Relaxed point defects in Mg2TeO5 (Cmcm)

Each is one defect in a periodic cell, named by the atoms that it adds and removes. Nearby atoms may have rearranged, and its site needn't be the most stable one. Unless it was free, the lattice is the bulk crystal's, which may come from another functional.

One O vacancy (Mg20O49Te10, charge +2), loosely relaxed in r2SCAN:
79
Lattice="0 0 -9.8924 0 10.1624 0 9.6881 5.0812 0" pbc="T T T"
Mg 0.002 1.37 -9.155
Mg 1.959 6.476 -9.22
Mg 5.836 6.451 -9.203
Mg 3.857 11.531 -9.202
Mg 7.733 11.558 -9.222
O 0.002 7.061 -8.905
O 3.908 7.068 -8.902
O 5.784 12.15 -8.904
O 1.942 1.96 -8.841
O 1.95 4.549 -8.751
O 5.757 4.54 -8.758
O 7.751 7.041 -8.841
O 3.932 9.62 -8.757
O 7.741 9.63 -8.753
O 0.004 9.623 -8.698
O 0.002 2.796 -7.421
O 3.865 2.785 -7.371
Te 5.812 3.242 -7.428
Te 1.945 3.268 -7.418
O 1.945 7.863 -7.434
O 5.828 7.865 -7.372
Te 0.003 8.29 -7.411
Te 3.882 8.323 -7.427
Te 7.747 8.349 -7.418
O 7.749 12.945 -7.438
O 1.955 4.607 -6.128
O 5.856 4.57 -6.125
O 3.836 9.651 -6.124
O 7.731 9.69 -6.129
O 9.686 14.671 -6.07
O 0.002 7.046 -5.951
O 1.9 2.082 -5.859
O 3.872 7.086 -5.936
O 7.794 7.165 -5.859
O 5.822 12.169 -5.936
Mg 0.002 1.321 -5.796
Mg 1.931 6.514 -5.616
Mg 5.814 6.482 -5.648
Mg 3.88 11.564 -5.647
Mg 7.762 11.596 -5.616
Mg 2.197 3.755 -4.368
Mg 7.494 8.838 -4.369
Mg 5.879 3.68 -4.32
Mg 0.002 8.777 -4.251
Mg 3.813 8.762 -4.32
O 0.007 0.726 -3.866
O 3.969 3.096 -3.938
O 1.926 8.171 -3.917
O 5.721 8.177 -3.938
O 7.766 13.252 -3.917
O 1.876 5.598 -3.797
O 5.869 5.616 -3.817
O 3.825 10.698 -3.816
O 7.82 10.68 -3.798
O 1.746 2.49 -2.696
O 7.947 7.569 -2.7
Te 1.915 6.9 -2.457
Te 5.773 6.907 -2.497
Te 3.92 11.989 -2.496
Te 7.778 11.981 -2.458
O 3.868 7.294 -2.434
O 0.002 7.385 -2.447
O 5.825 12.374 -2.433
Te 0.001 1.724 -2.318
O 1.882 5.589 -1.151
O 5.956 5.615 -1.174
O 3.735 10.698 -1.173
O 7.81 10.669 -1.152
O 0.001 0.377 -1.119
O 3.818 3.104 -1.073
O 5.874 8.182 -1.072
O 1.952 8.143 -0.984
O 7.741 13.224 -0.984
O 0.002 2.967 -0.866
Mg 1.926 3.704 -0.658
Mg 5.815 3.659 -0.666
Mg 3.878 8.741 -0.666
Mg 7.766 8.784 -0.659
Mg 0.002 8.624 -0.576

One O vacancy (Mg20O49Te10, charge +1, atomic moments summing to 0.8 μB), loosely relaxed in r2SCAN:
79
Lattice="0 0 -9.8924 0 10.1624 0 9.6881 5.0812 0" pbc="T T T"
Mg 0.002 1.401 -9.236
Mg 1.954 6.475 -9.227
Mg 5.819 6.463 -9.218
Mg 3.874 11.543 -9.218
Mg 7.739 11.556 -9.228
O 0.002 7.065 -8.93
O 3.896 7.064 -8.89
O 5.796 12.145 -8.891
O 1.952 1.954 -8.83
O 5.77 4.544 -8.751
O 7.741 7.036 -8.829
O 1.965 4.545 -8.739
O 0.003 9.64 -8.74
O 3.92 9.625 -8.75
O 7.727 9.626 -8.739
O 1.935 7.869 -7.454
O 7.757 12.95 -7.456
O 0.002 2.796 -7.413
O 3.874 2.79 -7.356
Te 5.822 3.244 -7.426
Te 1.946 3.257 -7.408
O 5.818 7.87 -7.357
Te 0.002 8.298 -7.448
Te 3.871 8.325 -7.425
Te 7.745 8.339 -7.407
O 1.958 4.59 -6.108
O 5.875 4.571 -6.121
O 3.814 9.652 -6.12
O 7.727 9.672 -6.108
O 9.686 14.664 -6.106
O 0.002 7.038 -5.989
O 1.908 2.067 -5.853
O 3.849 7.077 -5.948
O 7.785 7.151 -5.852
O 5.845 12.16 -5.948
Mg 0.002 1.309 -5.792
Mg 1.917 6.503 -5.613
Mg 5.79 6.489 -5.619
Mg 3.904 11.57 -5.618
Mg 7.776 11.586 -5.613
Mg 2.223 3.733 -4.336
Mg 5.893 3.697 -4.309
Mg 0.002 8.788 -4.265
Mg 3.798 8.777 -4.308
Mg 7.468 8.816 -4.335
O 4.017 3.087 -3.964
O 5.674 8.17 -3.963
O 0.006 0.642 -3.904
O 1.919 8.155 -3.933
O 7.773 13.236 -3.934
O 1.88 5.584 -3.79
O 5.822 5.616 -3.804
O 3.875 10.696 -3.803
O 7.817 10.666 -3.791
O 1.956 2.422 -2.61
O 7.737 7.504 -2.611
Te 1.918 6.896 -2.457
Te 5.788 6.919 -2.481
O 0.002 7.375 -2.458
Te 3.906 12 -2.481
Te 7.774 11.978 -2.458
Te 0.002 1.827 -2.434
O 3.852 7.302 -2.427
O 5.841 12.385 -2.427
O 0.003 0.467 -1.206
O 5.911 5.612 -1.163
O 3.784 10.693 -1.163
O 1.9 5.585 -1.148
O 7.793 10.667 -1.149
O 3.878 3.099 -1.017
O 1.939 8.151 -0.99
O 5.814 8.18 -1.017
O 7.755 13.233 -0.99
O 0.002 3.019 -0.842
Mg 1.946 3.687 -0.659
Mg 5.825 3.671 -0.669
Mg 3.868 8.753 -0.668
Mg 7.747 8.768 -0.66
Mg 0.003 8.708 -0.639

One Mg vacancy (Mg19O50Te10, charge -2), loosely relaxed in r2SCAN:
79
Lattice="0 0 -9.8924 0 10.1624 0 9.6881 5.0812 0" pbc="T T T"
Mg 1.926 6.491 -9.231
Mg 5.823 6.482 -9.217
Mg 3.862 11.564 -9.217
Mg 7.759 11.572 -9.233
O 2.012 2.08 -8.906
O 3.88 7.072 -8.899
O 7.673 7.161 -8.908
O 9.686 12.102 -8.882
O 5.806 12.152 -8.9
O 1.882 4.602 -8.712
O 5.799 4.552 -8.734
O 0 9.618 -8.702
O 3.884 9.633 -8.734
O 7.802 9.683 -8.713
O 3.909 2.808 -7.373
Te 1.91 3.242 -7.432
Te 5.811 3.238 -7.41
O 1.955 7.84 -7.412
O 5.776 7.89 -7.372
Te 3.875 8.321 -7.409
Te 7.775 8.323 -7.434
O 7.73 12.922 -7.413
Te 9.686 13.401 -7.432
O 9.687 8.055 -7.181
O 2.062 4.542 -6.095
O 5.849 4.56 -6.097
O 3.831 9.642 -6.097
O 7.623 9.623 -6.096
O 9.684 14.672 -6.069
O 1.955 1.97 -5.962
O 7.73 7.052 -5.962
O 9.687 12.111 -5.967
O 3.862 7.074 -5.916
O 5.824 12.155 -5.916
Mg 9.686 6.481 -5.684
Mg 1.931 6.455 -5.628
Mg 5.81 6.496 -5.615
Mg 7.755 11.536 -5.628
Mg 3.875 11.577 -5.615
Mg 1.934 3.652 -4.302
Mg 5.826 3.668 -4.287
Mg 3.859 8.75 -4.287
Mg 7.752 8.733 -4.302
Mg -0.001 8.781 -4.256
O -0.001 3.074 -4.018
O 3.893 3.083 -3.96
O 5.792 8.165 -3.96
O 0.003 0.551 -3.865
O 1.926 8.169 -3.921
O 7.76 13.252 -3.921
O 1.924 5.597 -3.794
O 5.783 5.598 -3.793
O 3.906 10.679 -3.793
O 7.766 10.678 -3.795
O 1.963 2.265 -2.525
Te 1.933 6.896 -2.459
Te 5.815 6.918 -2.477
Te 9.686 6.919 -2.503
O 7.722 7.348 -2.526
O 3.869 7.364 -2.475
Te 3.871 11.998 -2.477
Te 7.753 11.979 -2.461
O 5.817 12.446 -2.475
O 9.687 12.408 -2.466
O 9.685 5.609 -1.255
O 0.001 3.253 -1.231
O 5.8 5.606 -1.153
O 3.886 10.686 -1.153
O 1.989 5.584 -1.146
O 7.7 10.666 -1.148
O 3.874 3.099 -1.018
O 1.929 8.16 -0.99
O 5.812 8.181 -1.018
O 7.756 13.242 -0.991
Mg 5.813 3.675 -0.659
Mg 3.873 8.756 -0.658
Mg 1.873 3.61 -0.595
Mg 7.815 8.692 -0.597
Mg 0 8.884 -0.624

One Mg vacancy (Mg19O50Te10, charge -1, atomic moments summing to 0.9 μB), relaxed in r2SCAN:
79
Lattice="0 0 -9.8924 0 10.1624 0 9.6881 5.0812 0" pbc="T T T"
Mg 1.934 6.491 -9.228
Mg 5.817 6.473 -9.202
Mg 3.868 11.555 -9.202
Mg 7.751 11.573 -9.229
O 2.026 2.089 -8.919
O 3.881 7.071 -8.893
O 7.66 7.171 -8.921
O 9.687 12.14 -8.904
O 5.805 12.152 -8.894
O 5.797 4.548 -8.736
O 1.886 4.611 -8.703
O 3.891 9.629 -8.736
O 7.796 9.693 -8.703
O 9.682 14.733 -8.716
O 3.905 2.809 -7.358
Te 1.912 3.244 -7.436
Te 5.809 3.242 -7.408
O 1.944 7.859 -7.416
O 5.78 7.89 -7.357
Te 3.876 8.324 -7.408
Te 7.772 8.324 -7.437
O 7.741 12.938 -7.414
Te 9.686 13.428 -7.434
O 9.686 8.023 -7.22
O 2.034 4.543 -6.098
O 5.847 4.561 -6.095
O 3.833 9.643 -6.096
O 7.649 9.623 -6.099
O 1.947 1.972 -5.956
O -0.001 7.057 -5.97
O 7.738 7.052 -5.958
O 9.684 14.692 -6.05
O 3.855 7.075 -5.919
O 5.83 12.156 -5.919
Mg 9.687 6.476 -5.747
Mg 1.931 6.457 -5.644
Mg 5.806 6.49 -5.625
Mg 7.754 11.537 -5.645
Mg 3.879 11.573 -5.624
Mg 1.977 3.675 -4.314
Mg 5.832 3.672 -4.288
Mg -0.001 8.73 -4.263
Mg 3.853 8.754 -4.289
Mg 7.709 8.757 -4.315
O 9.687 8.192 -4.039
O 3.899 3.088 -3.949
O 1.927 8.177 -3.907
O 5.786 8.17 -3.95
O 7.759 13.26 -3.907
O 0.002 0.524 -3.75
O 1.928 5.603 -3.804
O 5.804 5.605 -3.794
O 3.886 10.686 -3.794
O 7.763 10.685 -3.805
O 1.934 2.285 -2.535
Te 1.933 6.889 -2.461
Te 5.806 6.917 -2.477
Te 9.687 7.03 -2.535
O -0.001 7.332 -2.466
O 3.868 7.347 -2.461
O 7.753 7.366 -2.537
Te 3.88 11.998 -2.477
Te 7.754 11.972 -2.462
O 5.819 12.427 -2.462
O 0.002 0.417 -1.399
O 5.834 5.613 -1.15
O 7.74 10.656 -1.151
O 1.949 5.574 -1.15
O 9.687 8.245 -1.121
O 3.853 10.694 -1.15
O 3.871 3.11 -1.036
O 1.932 8.148 -0.984
O 5.814 8.192 -1.037
O 7.753 13.23 -0.985
Mg 5.814 3.677 -0.659
Mg 3.872 8.758 -0.659
Mg 1.914 3.621 -0.564
Mg 7.771 8.704 -0.565
Mg 9.687 13.814 -0.562

One Te vacancy (Mg20O50Te9, charge -6), loosely relaxed in r2SCAN:
79
Lattice="0 0 -9.8924 0 10.1624 0 9.6881 5.0812 0" pbc="T T T"
Mg 0.007 8.717 -9.795
O 0.001 6.879 -9.3
Mg 0.004 1.521 -9.202
Mg 1.839 6.5 -9.172
Mg 5.79 6.491 -9.236
Mg 3.902 11.569 -9.235
Mg 7.852 11.583 -9.169
O 3.889 7.07 -8.967
O 5.802 12.153 -8.968
O 1.99 1.991 -8.863
O 7.704 7.069 -8.862
O 2.064 4.555 -8.736
O 5.834 4.556 -8.735
O 3.851 9.635 -8.733
O 7.629 9.634 -8.737
O 0.004 9.99 -8.165
O 3.932 2.774 -7.419
O 0.002 2.921 -7.42
Te 5.932 3.201 -7.42
Te 2 3.254 -7.42
O 1.985 7.768 -7.421
O 5.759 7.856 -7.418
Te 3.757 8.277 -7.419
Te 7.69 8.334 -7.42
O 7.705 12.853 -7.419
O -0.001 9.99 -6.677
O 2.06 4.553 -6.102
O 5.833 4.556 -6.105
O 3.849 9.635 -6.106
O 7.631 9.634 -6.102
O 1.989 1.988 -5.98
O 7.705 7.07 -5.977
O 3.888 7.068 -5.873
O 5.801 12.153 -5.872
Mg 1.838 6.5 -5.67
Mg 7.852 11.582 -5.671
Mg 0.004 1.521 -5.64
Mg 5.79 6.492 -5.603
Mg 3.902 11.569 -5.605
O 0.001 6.88 -5.538
Mg 0.005 8.719 -5.046
Mg 1.891 3.705 -4.264
Mg 5.86 3.67 -4.294
Mg 3.829 8.749 -4.296
Mg 7.799 8.789 -4.26
O 0.003 3.077 -4.208
O 0.032 0.291 -4.063
O 3.907 3.114 -3.997
O 5.776 8.196 -4.006
O 1.896 8.212 -3.9
O 7.798 13.301 -3.899
O 2.168 5.621 -3.792
O 5.807 5.626 -3.78
O 3.895 10.704 -3.781
O 7.522 10.709 -3.792
Te 0.004 1.52 -2.474
O 2.045 2.357 -2.475
O 0 6.73 -2.472
Te 1.887 6.919 -2.474
Te 5.787 6.982 -2.474
O 3.879 7.462 -2.474
O 7.631 7.472 -2.474
Te 7.802 12.005 -2.473
Te 3.906 12.057 -2.474
O 5.811 12.548 -2.474
O 2.168 5.621 -1.156
O 5.806 5.627 -1.168
O 3.894 10.704 -1.167
O 7.52 10.708 -1.155
O 3.906 3.113 -0.95
O 1.897 8.211 -1.046
O 7.797 13.301 -1.047
O 0.03 0.289 -0.885
O 5.776 8.196 -0.942
O 0.002 3.079 -0.738
Mg 1.89 3.704 -0.682
Mg 5.859 3.67 -0.654
Mg 3.829 8.749 -0.651
Mg 7.799 8.789 -0.687

One interstitial O atom (Mg20O51Te10, charge -2), loosely relaxed in r2SCAN:
81
Lattice="0 0 -9.8924 0 10.1624 0 9.6881 5.0812 0" pbc="T T T"
Mg 1.939 6.412 -9.191
Mg 9.671 6.423 -9.174
Mg 5.777 6.535 -9.197
Mg 7.784 11.625 -9.202
Mg 3.887 11.486 -9.147
O 7.751 7.135 -8.977
O 0.052 7.173 -9.017
O 3.829 7.167 -9.017
O 5.799 12.215 -8.98
O 1.939 1.973 -8.91
O 1.941 4.506 -8.752
O 5.747 4.594 -8.73
O 4.39 9.641 -8.728
O 7.804 9.679 -8.731
O 9.188 14.73 -8.733
O 1.945 9.346 -8.168
Te 0.275 8.425 -7.508
Te 3.615 8.418 -7.505
O 3.876 2.767 -7.416
Te 1.936 3.208 -7.421
Te 5.872 3.241 -7.44
O 5.829 7.795 -7.42
O 9.682 7.853 -7.428
Te 7.687 8.328 -7.439
O 7.729 12.879 -7.432
O 1.941 7.214 -7.317
O 1.93 4.509 -6.089
O 5.829 4.561 -6.115
O 7.734 9.643 -6.113
O 0.119 9.681 -6.121
O 3.762 9.68 -6.119
O 1.933 1.975 -5.93
O 7.767 7.076 -5.94
O 3.903 7.176 -5.916
O 5.797 12.157 -5.936
O 9.659 12.262 -5.921
Mg 5.792 6.517 -5.682
Mg 7.772 11.6 -5.69
Mg 1.933 6.423 -5.557
Mg 9.684 6.487 -5.62
Mg 3.876 11.569 -5.607
Mg 3.878 8.72 -4.373
Mg 9.683 13.808 -4.372
Mg 1.936 3.639 -4.289
Mg 5.807 3.678 -4.317
Mg 7.754 8.765 -4.313
O 3.878 3.06 -3.981
O 1.935 8.135 -3.981
O 9.682 8.155 -3.965
O 5.832 8.192 -3.95
O 7.731 13.279 -3.942
O 1.936 5.564 -3.754
O 5.801 5.616 -3.82
O 9.662 5.583 -3.79
O 3.896 10.653 -3.777
O 7.769 10.704 -3.823
O 1.934 2.272 -2.526
Te 1.937 6.931 -2.477
Te 5.81 6.924 -2.494
Te 9.684 6.905 -2.481
O 3.88 7.342 -2.511
O 7.758 7.339 -2.48
Te 3.875 11.989 -2.481
Te 7.752 12.007 -2.491
O 5.804 12.413 -2.484
O 9.682 12.431 -2.5
O 5.809 5.633 -1.151
O 7.764 10.709 -1.154
O 0.057 0.541 -1.137
O 0.009 3.129 -1.061
O 3.863 3.155 -1.089
O 1.932 5.631 -1.139
O 1.941 8.242 -1.094
O 5.822 8.214 -1.068
O 3.815 10.719 -1.123
O 7.733 13.286 -1.055
Mg 1.938 3.677 -0.683
Mg 5.798 3.692 -0.645
Mg 3.903 8.779 -0.623
Mg 7.757 8.773 -0.644
Mg 9.662 13.854 -0.626

One interstitial O atom (Mg20O51Te10, charge -1, atomic moments summing to 0.9 μB), loosely relaxed in r2SCAN:
81
Lattice="0 0 -9.8924 0 10.1624 0 9.6881 5.0812 0" pbc="T T T"
Mg 1.936 6.44 -9.208
Mg 5.794 6.523 -9.225
Mg 9.653 6.46 -9.205
Mg 3.91 11.54 -9.202
Mg 7.765 11.604 -9.226
O 7.735 7.136 -8.956
O 0.021 7.157 -8.997
O 3.85 7.161 -8.994
O 5.826 12.22 -8.956
O 1.938 1.923 -8.869
O 1.937 4.504 -8.77
O 5.763 4.597 -8.731
O 4.361 9.672 -8.74
O 7.797 9.678 -8.732
O 9.216 14.75 -8.74
O 1.95 9.204 -8.167
Te 0.079 8.385 -7.479
Te 3.796 8.393 -7.48
O 3.88 2.785 -7.429
Te 1.937 3.219 -7.427
Te 5.847 3.259 -7.435
O 5.815 7.822 -7.41
O 9.682 7.866 -7.433
Te 7.712 8.338 -7.436
O 7.746 12.904 -7.412
O 1.929 7.354 -7.343
O 1.933 4.54 -6.112
O 5.832 4.562 -6.105
O 7.727 9.642 -6.106
O 0.081 9.665 -6.121
O 3.796 9.67 -6.119
O 7.762 7.076 -5.958
O 5.802 12.159 -5.956
O 1.936 1.992 -5.932
O 3.903 7.141 -5.932
O 9.653 12.22 -5.928
Mg 5.809 6.505 -5.651
Mg 7.751 11.584 -5.651
Mg 1.936 6.457 -5.556
Mg 9.685 6.491 -5.616
Mg 3.877 11.576 -5.612
Mg 1.936 3.653 -4.3
Mg 5.81 3.679 -4.3
Mg 3.877 8.733 -4.342
Mg 7.753 8.761 -4.3
Mg 9.684 13.814 -4.341
O 3.878 3.07 -3.973
O 1.936 8.135 -3.99
O 5.827 8.18 -3.958
O 9.683 8.154 -3.97
O 7.735 13.262 -3.954
O 1.939 5.572 -3.766
O 5.807 5.61 -3.812
O 9.675 5.584 -3.796
O 3.889 10.664 -3.792
O 7.759 10.691 -3.812
Te 0 1.824 -2.484
O 1.937 2.289 -2.516
Te 1.938 6.927 -2.481
Te 5.812 6.921 -2.493
O 7.759 7.341 -2.484
O 3.878 7.352 -2.508
Te 3.874 11.988 -2.484
Te 7.749 12.002 -2.491
O 5.804 12.422 -2.485
O 9.684 12.435 -2.502
O 5.805 5.623 -1.158
O 7.758 10.702 -1.158
O 0.058 0.536 -1.146
O 1.938 5.63 -1.144
O 1.938 8.224 -1.074
O 5.823 8.199 -1.055
O 3.816 10.701 -1.143
O 7.736 13.279 -1.052
O 0.007 3.112 -1.041
O 3.867 3.116 -1.045
Mg 1.937 3.687 -0.709
Mg 5.807 3.693 -0.653
Mg 7.754 8.773 -0.654
Mg 3.901 8.776 -0.638
Mg 9.661 13.854 -0.641

One interstitial Te atom (Mg20O50Te11, charge +6), loosely relaxed in r2SCAN:
81
Lattice="0 0 -9.8924 0 10.1624 0 9.6881 5.0812 0" pbc="T T T"
Te 1.928 10.138 -9.873
O 1.929 1.726 -9.182
Mg 9.471 6.734 -9.246
Mg 4.077 11.816 -9.248
Mg 1.928 6.375 -9.071
Mg 5.786 6.369 -9.103
Mg 7.762 11.455 -9.105
O 3.869 7.143 -8.884
O 9.679 12.222 -8.885
O 1.925 4.362 -8.824
O 5.694 4.444 -8.806
O 7.646 6.959 -8.765
O 7.848 9.529 -8.801
O 0.384 9.727 -8.753
O 3.477 9.724 -8.758
O 5.899 12.031 -8.758
O 0.056 2.717 -7.499
O 3.801 2.721 -7.5
O 5.75 7.981 -7.45
O 7.795 13.064 -7.467
Te 5.839 3.245 -7.414
O 1.929 7.782 -7.369
Te 7.705 8.328 -7.41
Te 1.928 3.27 -7.336
Te 0.01 8.257 -7.317
Te 3.848 8.256 -7.313
O 5.799 4.598 -6.159
O 7.752 9.675 -6.151
O 1.929 4.61 -6.119
O 0.012 9.635 -6.114
O 3.837 9.64 -6.116
O 1.931 1.992 -5.925
O 3.88 7.035 -5.879
O 7.741 7.112 -5.928
O 9.662 12.117 -5.882
O 5.808 12.2 -5.926
Mg 1.928 6.472 -5.551
Mg 9.653 6.465 -5.627
Mg 3.895 11.55 -5.622
Mg 5.831 6.463 -5.537
Mg 7.713 11.538 -5.532
Mg 5.826 3.676 -4.371
Mg 7.721 8.75 -4.364
Mg 1.93 3.638 -4.337
Mg 3.9 8.733 -4.252
Mg 9.642 13.808 -4.25
O 3.895 3.08 -3.99
O 1.93 8.123 -3.974
O 5.821 8.092 -3.952
O 9.657 8.161 -3.995
O 7.718 13.169 -3.947
O 0.037 0.476 -3.757
O 1.93 5.499 -3.768
O 3.819 10.643 -3.757
O 5.811 5.533 -3.742
O 7.733 10.61 -3.74
Te 0.013 1.86 -2.559
Te 1.928 6.849 -2.564
Te 3.846 12.023 -2.554
O 1.929 2.346 -2.514
Te 5.842 6.871 -2.474
Te 7.703 11.947 -2.47
O 7.799 7.184 -2.381
O 0.058 7.414 -2.404
O 3.799 7.41 -2.397
O 5.746 12.248 -2.36
O 0.385 0.398 -1.107
O 5.655 5.672 -1.086
O 1.927 5.77 -1.068
O 5.894 8.249 -1.128
O 3.468 10.564 -1.109
O 7.907 10.747 -1.085
O 7.649 13.322 -1.12
O 3.862 2.985 -0.993
O 9.683 8.06 -0.994
Mg 5.786 3.746 -0.784
Mg 1.927 3.757 -0.823
Mg 7.758 8.823 -0.776
O 1.929 8.396 -0.679
Mg 4.069 8.465 -0.64
Mg 9.477 13.548 -0.646

One interstitial Te atom (Mg20O50Te11, charge +4), loosely relaxed in r2SCAN:
81
Lattice="0 0 -9.8924 0 10.1624 0 9.6881 5.0812 0" pbc="T T T"
Te 1.927 10.077 -9.717
Mg 5.78 6.407 -9.161
Mg 9.436 6.676 -9.23
Mg 7.764 11.489 -9.162
Mg 4.108 11.757 -9.232
Mg 1.929 6.44 -9.14
O 1.928 1.824 -9.003
O 3.893 7.144 -8.916
O 9.653 12.228 -8.921
O 1.922 4.438 -8.775
O 7.614 7.08 -8.849
O 3.965 9.714 -8.77
O 5.928 12.159 -8.849
O 9.577 14.796 -8.766
O 5.783 4.52 -8.735
O 7.768 9.601 -8.734
O 1.929 8.159 -7.72
O 0.012 2.744 -7.495
O 3.844 2.75 -7.501
Te 1.929 3.234 -7.374
Te 5.829 3.254 -7.388
Te 3.892 8.338 -7.387
Te 7.714 8.338 -7.386
Te 9.654 13.417 -7.388
O 5.774 7.909 -7.316
O 7.771 12.987 -7.322
O 1.927 4.538 -6.086
O 5.761 4.568 -6.096
O 0.019 9.632 -6.082
O 3.833 9.635 -6.084
O 7.779 9.65 -6.094
O 1.931 1.946 -5.97
O 0.096 7.042 -6
O 3.759 7.046 -5.996
O 7.756 7.072 -5.94
O 5.791 12.153 -5.94
Mg 5.788 6.474 -5.581
Mg 9.665 6.456 -5.591
Mg 3.883 11.538 -5.588
Mg 7.762 11.555 -5.581
Mg 1.928 6.402 -5.485
Mg 1.929 3.645 -4.284
Mg 5.813 3.632 -4.316
Mg 3.866 8.718 -4.263
Mg 7.734 8.714 -4.315
Mg 9.681 13.802 -4.259
O 3.861 3.041 -3.972
O 5.806 8.076 -3.984
O 9.685 8.122 -3.971
O 7.743 13.16 -3.982
O 1.928 8.098 -3.944
O 5.781 5.526 -3.777
O 7.776 10.608 -3.777
O 0.059 0.459 -3.728
O 1.925 5.515 -3.709
O 3.808 10.62 -3.727
Te 0.02 1.828 -2.506
O 1.929 2.344 -2.453
Te 5.829 6.849 -2.494
Te 1.929 6.876 -2.471
O 7.792 7.202 -2.463
Te 7.716 11.93 -2.494
Te 3.84 11.992 -2.506
O 5.756 12.285 -2.468
O 0.003 7.357 -2.411
O 3.855 7.358 -2.42
O 0.322 0.449 -1.079
O 5.739 5.625 -1.111
O 1.934 5.669 -1.07
O 5.907 8.206 -1.131
O 3.534 10.61 -1.081
O 7.805 10.705 -1.112
O 7.636 13.285 -1.129
O 3.89 2.991 -0.963
O 9.655 8.073 -0.963
O 1.932 8.253 -0.939
Mg 1.927 3.718 -0.746
Mg 5.803 3.711 -0.684
Mg 4.089 8.55 -0.696
Mg 7.741 8.791 -0.683
Mg 9.454 13.624 -0.69

One interstitial Te atom (Mg20O50Te11, charge +5, atomic moments summing to 0.9 μB), loosely relaxed in r2SCAN:
81
Lattice="0 0 -9.8924 0 10.1624 0 9.6881 5.0812 0" pbc="T T T"
Te 1.929 10.138 -9.883
Mg 9.461 6.713 -9.241
Mg 4.083 11.797 -9.242
O 1.929 1.787 -9.061
Mg 1.928 6.376 -9.086
Mg 5.788 6.376 -9.119
Mg 7.756 11.458 -9.121
O 3.875 7.118 -8.892
O 9.67 12.199 -8.891
O 1.928 4.391 -8.811
O 5.715 4.458 -8.788
O 7.64 6.975 -8.775
O 7.825 9.54 -8.786
O 0.246 9.68 -8.769
O 3.612 9.679 -8.773
O 5.904 12.054 -8.774
O 0.027 2.73 -7.485
O 3.829 2.731 -7.484
Te 1.928 3.243 -7.363
Te 5.832 3.244 -7.403
O 1.929 7.812 -7.416
O 5.757 7.955 -7.428
Te 7.711 8.326 -7.401
O 7.787 13.037 -7.43
Te 0.003 8.263 -7.334
Te 3.854 8.264 -7.335
O 1.927 4.582 -6.124
O 5.802 4.587 -6.137
O 0.024 9.631 -6.112
O 3.826 9.633 -6.114
O 7.739 9.667 -6.134
O 1.929 1.975 -5.942
O 3.864 7.034 -5.897
O 7.74 7.103 -5.921
O 9.681 12.115 -5.897
O 5.806 12.186 -5.92
Mg 1.929 6.456 -5.556
Mg 9.659 6.463 -5.624
Mg 3.889 11.545 -5.625
Mg 5.821 6.464 -5.543
Mg 7.724 11.543 -5.543
Mg 1.929 3.661 -4.325
Mg 5.821 3.661 -4.345
Mg 3.889 8.737 -4.256
Mg 7.726 8.741 -4.342
Mg 9.657 13.817 -4.255
O 3.87 3.086 -3.98
O 5.81 8.097 -3.96
O 9.677 8.166 -3.981
O 7.734 13.179 -3.957
O 1.93 8.146 -3.94
O 0.032 0.486 -3.767
O 1.93 5.536 -3.757
O 3.835 10.65 -3.767
O 5.811 5.535 -3.75
O 7.737 10.617 -3.749
Te 0.006 1.854 -2.545
O 1.929 2.312 -2.474
Te 1.929 6.877 -2.52
Te 5.834 6.873 -2.48
Te 3.853 12.017 -2.544
Te 7.714 11.954 -2.479
O 7.79 7.235 -2.437
O 0.029 7.393 -2.401
O 3.83 7.392 -2.401
O 5.757 12.313 -2.431
O 0.257 0.437 -1.109
O 1.93 5.73 -1.072
O 5.706 5.66 -1.096
O 5.904 8.228 -1.111
O 3.598 10.599 -1.112
O 7.848 10.738 -1.097
O 7.641 13.306 -1.106
O 3.871 3 -0.987
O 9.674 8.08 -0.988
Mg 1.929 3.746 -0.798
Mg 5.788 3.74 -0.764
O 1.929 8.328 -0.814
Mg 7.758 8.819 -0.761
Mg 4.083 8.484 -0.64
Mg 9.463 13.564 -0.639

One interstitial Te atom (Mg20O50Te11, charge +3, atomic moments summing to 0.9 μB), loosely relaxed in r2SCAN:
81
Lattice="0 0 -9.8924 0 10.1624 0 9.6881 5.0812 0" pbc="T T T"
Te 1.93 10.105 -9.818
O 1.929 1.742 -9.268
Mg 1.927 6.446 -9.172
Mg 5.766 6.392 -9.16
Mg 9.431 6.673 -9.208
Mg 7.777 11.475 -9.166
Mg 4.113 11.757 -9.208
O 3.884 7.15 -8.93
O 7.593 7.066 -8.871
O 5.951 12.147 -8.869
O 9.659 12.232 -8.931
O 1.926 4.507 -8.78
O 3.962 9.717 -8.768
O 9.584 14.799 -8.765
O 5.798 4.509 -8.732
O 7.746 9.59 -8.734
O 1.928 8.047 -7.62
O 3.922 2.714 -7.465
O 9.621 7.797 -7.467
Te 5.836 3.236 -7.383
Te 3.876 8.347 -7.393
Te 7.705 8.318 -7.385
Te 9.667 13.428 -7.393
Te 1.926 3.316 -7.301
O 5.762 7.903 -7.344
O 7.781 12.985 -7.341
O 1.922 4.64 -6.054
O 5.786 4.564 -6.099
O 7.751 9.646 -6.101
O 0.023 9.656 -6.095
O 3.827 9.657 -6.096
O 0.059 7.073 -5.973
O 3.798 7.074 -5.973
O 7.718 7.074 -5.904
O 5.827 12.154 -5.903
O 1.927 2.039 -5.725
Mg 5.781 6.466 -5.577
Mg 9.67 6.484 -5.592
Mg 7.765 11.549 -5.58
Mg 3.874 11.567 -5.593
Mg 1.929 6.493 -5.506
Mg 1.928 3.648 -4.285
Mg 5.827 3.633 -4.321
Mg 3.872 8.73 -4.274
Mg 7.72 8.716 -4.323
Mg 9.677 13.811 -4.274
O 1.93 8.109 -3.959
O 5.808 8.086 -3.967
O 7.74 13.169 -3.968
O 3.884 3.09 -3.923
O 9.66 8.169 -3.922
O 5.794 5.526 -3.777
O 7.761 10.609 -3.781
O 0.027 0.477 -3.745
O 1.933 5.535 -3.75
O 3.841 10.641 -3.745
Te 0.003 1.834 -2.508
Te 5.823 6.842 -2.491
Te 1.931 6.865 -2.491
Te 7.726 11.925 -2.495
Te 3.858 11.998 -2.508
O 1.93 2.32 -2.438
O 7.777 7.187 -2.443
O 3.868 7.345 -2.437
O 5.771 12.275 -2.449
O 9.681 12.426 -2.438
O 0.282 0.409 -1.118
O 1.929 5.632 -1.108
O 5.733 5.608 -1.114
O 5.891 8.192 -1.119
O 3.575 10.572 -1.12
O 7.814 10.688 -1.119
O 7.656 13.27 -1.117
O 1.93 8.186 -1.029
O 3.907 2.971 -0.948
O 9.642 8.051 -0.948
Mg 1.929 3.695 -0.704
Mg 5.822 3.694 -0.669
Mg 4.069 8.521 -0.691
Mg 7.726 8.774 -0.67
Mg 9.478 13.603 -0.692
